Relaxed surfaces of Ra3Ga5 (P63/mmc)

Miller indices refer to the conventional cell with roughly a = 6.4 Å, c = 13.7 Å. A slab's termination, or an adsorbate's site, needn't be the most stable one. Unless it was free, the lattice is the bulk crystal's, which may come from another functional.

A (0001) slab (20 Ga and 12 Ra atoms), relaxed in RPBE with the first 22 atoms held:
32
Lattice="6.3089 0 0 0 10.9273 0 0 0 30.6818" pbc="T T F"
Ga 1.387 0.801 11.65
Ga 4.922 0.801 11.65
Ga 3.154 3.862 11.65
Ga 1.768 6.264 11.65
Ga 4.541 6.264 11.65
Ga 0 9.326 11.65
Ga 3.154 1.821 13.494
Ra 0 3.642 13.526
Ga 0 7.285 13.494
Ra 3.154 9.106 13.526
Ra 0 0 15.341
Ra 3.154 5.464 15.341
Ra 3.154 1.821 17.156
Ga 0 3.642 17.188
Ra 0 7.285 17.156
Ga 3.154 9.106 17.188
Ga 0 1.601 19.031
Ga 1.768 4.663 19.031
Ga 4.541 4.663 19.031
Ga 3.154 7.065 19.031
Ga 1.387 10.127 19.031
Ga 4.922 10.127 19.031
Ra 0 0.051 8.457
Ra 0 3.95 9.568
Ra 3.154 8.724 9.582
Ga 3.154 1.766 9.817
Ga 0 7.37 9.895
Ga 3.154 9.021 20.787
Ga 0 3.697 20.865
Ra 3.154 1.514 21.114
Ra 0 7.667 21.1
Ra 3.154 5.412 22.225

A (0001) slab with N added as an adsorbate (20 Ga, 1 N and 12 Ra atoms), relaxed in RPBE with the first 27 atoms held:
33
Lattice="6.3089 0 0 0 10.9273 0 0 0 30.6818" pbc="T T F"
Ra 0 0.051 7.207
Ra 0 3.95 8.318
Ra 3.154 8.724 8.332
Ga 3.154 1.766 8.567
Ga 0 7.37 8.645
Ga 1.387 0.801 10.4
Ga 4.922 0.801 10.4
Ga 3.154 3.862 10.4
Ga 1.768 6.264 10.4
Ga 4.541 6.264 10.4
Ga 0 9.326 10.4
Ga 3.154 1.821 12.244
Ga 0 7.285 12.244
Ra 0 3.642 12.276
Ra 3.154 9.106 12.276
Ra 0 0 14.091
Ra 3.154 5.464 14.091
Ra 3.154 1.821 15.906
Ga 0 3.642 15.938
Ra 0 7.285 15.906
Ga 3.154 9.106 15.938
Ga 0 1.601 17.781
Ga 1.768 4.663 17.781
Ga 4.541 4.663 17.781
Ga 3.154 7.065 17.781
Ga 1.387 10.127 17.781
Ga 4.922 10.127 17.781
Ga 0.001 3.694 19.611
Ga 3.156 9.287 19.715
Ra 3.155 1.631 19.796
N 3.148 7.379 19.828
Ra 0.003 7.537 19.781
Ra 3.158 5.318 21.207

A (0001) slab with N added as an adsorbate (20 Ga, 1 N and 12 Ra atoms), relaxed in RPBE with the first 27 atoms held:
33
Lattice="6.3089 0 0 0 10.9273 0 0 0 30.6818" pbc="T T F"
Ra 0 0.051 7.207
Ra 0 3.95 8.318
Ra 3.154 8.724 8.332
Ga 3.154 1.766 8.567
Ga 0 7.37 8.645
Ga 1.387 0.801 10.4
Ga 4.922 0.801 10.4
Ga 3.154 3.862 10.4
Ga 1.768 6.264 10.4
Ga 4.541 6.264 10.4
Ga 0 9.326 10.4
Ga 3.154 1.821 12.244
Ga 0 7.285 12.244
Ra 0 3.642 12.276
Ra 3.154 9.106 12.276
Ra 0 0 14.091
Ra 3.154 5.464 14.091
Ra 3.154 1.821 15.906
Ga 0 3.642 15.938
Ra 0 7.285 15.906
Ga 3.154 9.106 15.938
Ga 0 1.601 17.781
Ga 1.768 4.663 17.781
Ga 4.541 4.663 17.781
Ga 3.154 7.065 17.781
Ga 1.387 10.127 17.781
Ga 4.922 10.127 17.781
Ga 3.172 9.081 19.467
Ra 3.135 1.652 19.817
Ga 0.071 5.049 19.75
Ra 0.038 8.763 20.947
Ra 3.365 5.874 21.076
N 6.047 6.25 21.133
